Relaxed structures: amorphous Fe65Ni25Zr10

A learned potential made each cell by melting and quenching, and DFT then relaxed it at 0 K.

A cell of the glass, with its volume free (Fe65Ni25Zr10), relaxed in r2SCAN:
100
Lattice="10.8488 0 0 0 10.8488 0 0 0 10.8488" pbc="T T T"
Fe 0.448 1.113 0.172
Fe 6.656 1.834 0.193
Zr 2.327 5.999 0.266
Fe 5.195 6.365 0.643
Fe 1.446 9.59 0.604
Ni 9.514 3.068 0.669
Fe 3.712 8.621 0.826
Ni 10.205 5.662 0.891
Ni 4.289 1.887 0.974
Zr 7.471 4.665 1.022
Fe 8.942 0.686 1.239
Fe 0.802 3.748 1.309
Ni 6.026 8.689 1.285
Ni 10.633 8.057 1.724
Fe 2.034 1.62 1.941
Fe 3.287 4.169 1.957
Fe 8.454 9.173 1.959
Ni 3.587 10.667 2.033
Ni 5.878 3.023 2.192
Zr 6.207 0.254 2.376
Fe 8.108 2.42 2.544
Fe 0.021 10.329 2.496
Ni 6.533 6.879 2.586
Fe 8.827 6.644 2.738
Fe 3.684 6.75 2.662
Fe 2.167 8.692 2.803
Fe 10.594 1.881 2.859
Fe 9.774 4.231 2.912
Ni 5.259 5.015 3.173
Zr 0.853 6.199 3.209
Ni 8.628 0.139 3.527
Fe 4.569 8.956 3.507
Ni 1.423 3.562 3.633
Fe 7.568 4.388 3.832
Zr 3.998 2.266 3.948
Fe 7.083 8.807 3.943
Fe 2.107 0.267 4.025
Fe 9.536 8.685 4.252
Fe 3.212 4.959 4.404
Fe 6.614 2.191 4.506
Fe 8.915 2.189 4.818
Fe 0.967 9.234 4.807
Ni 5.357 0.031 4.921
Ni 10.538 0.441 4.918
Fe 9.438 5.887 4.879
Fe 7.075 6.442 4.879
Fe 4.791 6.893 4.902
Fe 2.522 7.36 5.105
Ni 10.371 3.756 5.338
Fe 5.386 4.419 5.496
Fe 1.422 2.219 5.574
Fe 3.372 9.538 5.627
Ni 1.34 5.243 5.729
Fe 0.159 7.322 5.937
Ni 5.973 8.619 6.012
Zr 7.759 10.677 5.991
Fe 8.502 7.656 6.294
Fe 3.564 0.984 6.413
Ni 1.384 0.062 6.619
Fe 3.327 3.287 6.609
Ni 10.18 9.626 6.622
Fe 5.749 2.031 6.75
Zr 7.785 4.187 6.707
Fe 3.547 5.663 6.792
Fe 10.107 5.57 7.228
Fe 5.968 6.476 7.205
Ni 3.865 7.948 7.325
Fe 1.561 8.671 7.307
Zr 10.067 1.624 7.403
Ni 5.305 10.372 7.356
Fe 0.877 3.814 7.496
Fe 5.134 4.135 7.968
Ni 1.655 6.461 8.075
Fe 7.489 8.778 8.085
Fe 1.958 1.739 8.35
Fe 10.108 7.975 8.334
Fe 3.217 10.319 8.33
Fe 8.214 6.479 8.404
Ni 9.06 10.315 8.645
Fe 6.82 0.519 8.765
Fe 2.79 4.219 8.86
Fe 6.966 2.916 9.01
Fe 0.715 10.286 8.999
Fe 4.454 1.858 9.055
Fe 4.133 6.199 9.138
Fe 8.923 4.21 9.33
Fe 6.505 5.403 9.476
Fe 0.041 5.464 9.485
Ni 2.611 8.349 9.532
Zr 5.439 8.468 9.452
Ni 0.293 3.093 9.667
Fe 8.988 1.482 9.846
Fe 0.403 7.716 10.311
Fe 2.821 0.381 10.494
Fe 4.768 4.032 10.56
Fe 2.482 2.854 10.708
Fe 7.485 10.135 10.715
Zr 8.378 7.438 10.756
Fe 9.929 9.791 10.81
Ni 5.128 10.714 10.763

A cell of the glass, with its volume free (Fe65Ni25Zr10), relaxed in r2SCAN:
100
Lattice="10.8372 0 0 0 10.8372 0 0 0 10.8372" pbc="T T T"
Fe 0.667 6.168 0.207
Zr 4.634 10.188 0.272
Fe 2.796 2.125 0.369
Ni 1.782 10.738 0.6
Fe 9.337 7.771 0.703
Fe 2.943 4.591 0.936
Fe 9.201 2.625 0.993
Fe 0.528 3.89 0.987
Fe 9.264 5.247 1.001
Zr 9.958 10.601 1.164
Zr 5.383 2.351 1.315
Fe 7.362 9.258 1.365
Ni 7.569 0.972 1.451
Fe 7.312 6.688 1.508
Ni 2.615 6.808 1.593
Ni 0.748 8.53 1.554
Ni 5.187 5.028 1.715
Ni 2.915 9.218 2.036
Fe 0.902 1.843 2.107
Fe 7.524 4.111 2.284
Zr 4.982 7.796 2.306
Fe 3.256 0.703 2.409
Fe 10.834 6.505 2.529
Fe 5.718 10.587 2.728
Ni 9.366 8.481 2.854
Fe 3.236 3.091 2.971
Fe 1.637 4.905 2.971
Fe 9.925 3.85 3.11
Fe 1.181 10.513 3.256
Ni 8.728 6.054 3.43
Fe 9.772 1.475 3.484
Ni 8.007 10.47 3.464
Fe 7.262 1.878 3.698
Ni 6.364 5.916 3.715
Fe 5.641 3.717 3.817
Fe 3.934 5.501 3.821
Fe 7.265 8.183 3.765
Fe 4.81 1.47 4.089
Zr 2.14 7.649 4.105
Ni 3.888 9.745 4.143
Fe 1.13 2.869 4.293
Fe 10.029 9.985 4.501
Fe 10.834 5.258 4.833
Fe 7.966 4.283 4.907
Fe 10.115 7.515 4.882
Fe 2.695 0.722 4.994
Fe 5.035 7.641 5.004
Ni 2.327 4.934 5.376
Ni 0.331 0.871 5.487
Fe 3.98 3.218 5.51
Zr 6.048 10.459 5.543
Ni 7.662 6.684 5.611
Fe 9.966 2.982 5.743
Ni 8.232 9.168 5.702
Ni 0.983 9.235 5.82
Fe 6.336 2.51 5.867
Fe 8.562 1.028 5.984
Fe 5.636 5.186 6.043
Fe 1.935 2.496 6.491
Fe 1.152 6.737 6.492
Fe 3.615 9.34 6.555
Ni 3.616 6.811 6.711
Ni 9.477 5.294 6.786
Fe 4.23 1.225 7.037
Fe 6.151 7.965 7.087
Ni 1.81 0.134 7.212
Fe 0.739 4.303 7.255
Fe 10.159 10.417 7.317
Fe 8.028 3.299 7.4
Zr 9.383 7.794 7.501
Fe 3.249 4.441 7.573
Fe 7.722 10.021 7.84
Ni 6.716 1.3 7.921
Fe 0.06 1.873 7.876
Ni 7.374 5.714 7.918
Fe 5.532 3.492 7.962
Fe 1.721 8.528 8.033
Fe 5.345 10.151 8.322
Fe 5.069 5.951 8.446
Fe 2.587 2.063 8.745
Fe 0.42 6.2 8.656
Ni 4.102 8.193 8.787
Fe 3.065 10.493 9.053
Fe 9.064 1.098 9.197
Fe 2.691 6.222 9.319
Zr 9.716 3.95 9.353
Fe 0.579 10.515 9.373
Ni 4.893 1.553 9.531
Fe 1.613 4.036 9.641
Fe 8.997 6.444 9.717
Fe 9.014 9.495 9.733
Zr 6.748 7.99 9.779
Fe 4.157 3.976 9.88
Ni 0.15 8.212 9.88
Ni 7.212 2.437 10.017
Fe 7.032 0.026 10.16
Fe 0.429 1.854 10.431
Zr 6.791 4.822 10.366
Fe 2.413 8.483 10.582
Fe 4.555 6.583 10.733

A cell of the glass, with its volume free (Fe65Ni25Zr10), relaxed in r2SCAN:
100
Lattice="10.844 0 0 0 10.844 0 0 0 10.844" pbc="T T T"
Fe 0.656 1.207 0.06
Ni 1.985 3.645 0.32
Zr 4.786 9.803 0.398
Fe 10.415 3.655 0.485
Ni 2.411 7.976 0.562
Fe 8.39 9.729 0.614
Ni 2.926 1.253 0.813
Fe 7.971 3.31 0.788
Fe 0.391 6.18 0.932
Ni 6.609 0.801 1.026
Zr 5.107 2.764 1.109
Zr 3.625 5.614 1.399
Ni 6.069 7.373 1.415
Fe 8.476 7.439 1.478
Fe 10.699 8.48 1.485
Fe 1.992 9.914 1.698
Ni 10.415 0.038 1.835
Fe 6.695 5.126 1.983
Ni 0.95 2.219 2.064
Fe 9.12 5.118 2.303
Fe 3.974 8.18 2.535
Fe 8.221 0.665 2.609
Fe 9.702 2.705 2.648
Fe 3.949 0.163 2.7
Fe 0.813 4.627 2.708
Fe 2.993 2.847 2.778
Fe 7.377 2.913 3.027
Fe 1.825 7.255 3.054
Zr 6.311 9.427 3.11
Fe 9.009 9.241 3.379
Fe 1.754 0.677 3.536
Ni 5.113 3.713 3.525
Fe 10.26 7.055 3.463
Fe 5.802 1.271 3.63
Ni 7.586 7.011 3.607
Fe 5.193 6.259 3.671
Ni 0.557 9.402 3.716
Ni 2.988 4.854 3.942
Fe 10.234 0.704 4.134
Fe 3.04 9.419 4.335
Fe 7.216 4.794 4.369
Ni 9.701 4.632 4.456
Fe 0.899 3.018 4.6
Fe 7.698 0.315 4.997
Fe 8.812 2.542 4.962
Fe 0.867 5.772 5.006
Ni 5.043 8.066 5.077
Zr 3.668 1.695 5.225
Fe 3.156 6.759 5.301
Ni 7.389 8.679 5.389
Fe 6.354 2.514 5.627
Fe 9.007 6.724 5.614
Fe 1.03 8.079 5.587
Fe 4.982 4.56 5.693
Ni 5.295 10.38 5.689
Ni 1.434 10.656 5.836
Fe 6.583 6.33 6.123
Fe 2.466 4.373 6.172
Zr 9.742 9.677 6.176
Ni 10.456 1.504 6.28
Fe 7.88 4.286 6.552
Fe 3.271 8.825 6.701
Fe 1.607 2.216 6.978
Zr 10.505 4.295 6.966
Fe 7.03 10.103 7.328
Fe 5.678 8.086 7.428
Ni 3.906 2.949 7.548
Fe 1.692 6.486 7.478
Fe 3.056 0.308 7.629
Ni 5.654 1.188 7.554
Fe 10.328 7.235 7.614
Ni 8.08 8.026 7.619
Zr 8.357 1.607 7.688
Fe 6.11 3.732 7.932
Zr 4.227 5.878 7.915
Ni 1.115 9.132 7.886
Fe 8.328 5.885 8.296
Fe 0.317 0.426 8.379
Fe 1.993 4.222 8.556
Fe 4.833 9.853 8.587
Fe 9.028 9.915 8.915
Fe 3.052 8.239 8.987
Fe 0.019 2.729 9.101
Fe 8.625 3.719 9.249
Fe 2.321 1.999 9.32
Fe 10.83 5.338 9.42
Fe 4.526 1.256 9.6
Ni 6.874 10.834 9.623
Fe 0.78 7.668 9.731
Fe 6.669 2.361 9.801
Ni 4.146 3.848 9.812
Fe 6.865 8.318 9.77
Fe 2.376 10.387 9.866
Ni 2.497 5.941 9.99
Fe 9.286 7.7 9.964
Zr 6.337 5.295 10.207
Ni 4.672 7.308 10.3
Fe 0.017 9.83 10.402
Fe 9.033 1.232 10.547
Fe 8.857 5.553 10.835
